Relaxed structures: P-6m2 WC(10-10) on P63/mmc Hf(10-11)

9 cells of WC(10-10) on 4 of Hf(10-11), with [1-21-6] along [1-210]; the film is strained by +1.1% and −2.6% in the plane and +0.5% along its normal. The learned potential PET-MAD placed the film on the substrate, for up to three pairs of terminations. DFT then relaxed up to 6 Å on each side of the interface, with the rest of the substrate held and the rest of the film rigid, and the same atoms of each slab alone.

The strained slab of P-6m2 WC(10-10) alone (45 C and 45 W atoms), relaxed in r2SCAN+rVV10:
90
Lattice="6.3655 0 0 -3.1827 11.4574 0 0 0 24" pbc="T T F"
C 0.811 1.177 6.648
C 4.701 2.451 6.648
C 2.226 3.724 6.648
C -0.25 4.997 6.648
C 3.64 6.27 6.648
C 1.165 7.543 6.648
C -1.31 8.816 6.648
C 2.579 10.089 6.648
C 0.104 11.362 6.648
W 5.232 0.541 7.269
W 2.756 1.814 7.269
W 0.281 3.087 7.269
W 4.171 4.36 7.269
W 1.695 5.633 7.269
W -0.78 6.906 7.269
W 3.11 8.179 7.269
W 0.634 9.452 7.269
W -1.841 10.725 7.269
C 3.994 1.177 8.985
C 1.518 2.45 8.985
C -0.957 3.723 8.985
C 2.933 4.996 8.985
C 0.458 6.269 8.985
C -2.018 7.543 8.985
C 1.872 8.816 8.985
C -0.603 10.089 8.985
C -3.079 11.362 8.985
W 2.049 0.541 9.819
W -0.426 1.814 9.819
W 3.463 3.087 9.819
W 0.988 4.36 9.819
W -1.487 5.633 9.819
W 2.403 6.906 9.819
W -0.073 8.179 9.819
W -2.548 9.452 9.819
W 1.342 10.725 9.819
C 0.812 1.177 11.501
C 4.702 2.451 11.501
C 2.227 3.724 11.501
C -0.249 4.997 11.501
C 3.641 6.27 11.501
C 1.166 7.543 11.501
C -1.31 8.816 11.501
C 2.58 10.089 11.501
C 0.105 11.362 11.501
W 5.23 0.541 12.346
W 2.755 1.814 12.346
W 0.28 3.087 12.346
W 4.17 4.36 12.346
W 1.694 5.633 12.346
W -0.781 6.906 12.346
W 3.109 8.179 12.346
W 0.633 9.452 12.346
W -1.842 10.725 12.346
C 3.991 1.178 14.03
C 1.516 2.451 14.03
C -0.959 3.724 14.03
C 2.931 4.997 14.03
C 0.455 6.27 14.03
C -2.02 7.543 14.03
C 1.87 8.816 14.03
C -0.606 10.089 14.03
C -3.081 11.362 14.03
W 2.047 0.541 14.887
W -0.428 1.815 14.887
W 3.462 3.087 14.887
W 0.986 4.361 14.887
W -1.489 5.634 14.887
W 2.401 6.907 14.887
W -0.075 8.18 14.887
W -2.55 9.453 14.887
W 1.34 10.726 14.887
C 0.808 1.176 16.595
C 4.698 2.449 16.595
C 2.223 3.722 16.595
C -0.253 4.995 16.595
C 3.638 6.269 16.595
C 1.162 7.542 16.595
C -1.313 8.815 16.595
C 2.577 10.088 16.595
C 0.101 11.361 16.595
W 5.229 0.539 17.333
W 2.754 1.812 17.333
W 0.279 3.085 17.333
W 4.169 4.358 17.333
W 1.693 5.631 17.333
W -0.782 6.904 17.333
W 3.108 8.178 17.333
W 0.632 9.451 17.333
W -1.843 10.724 17.333
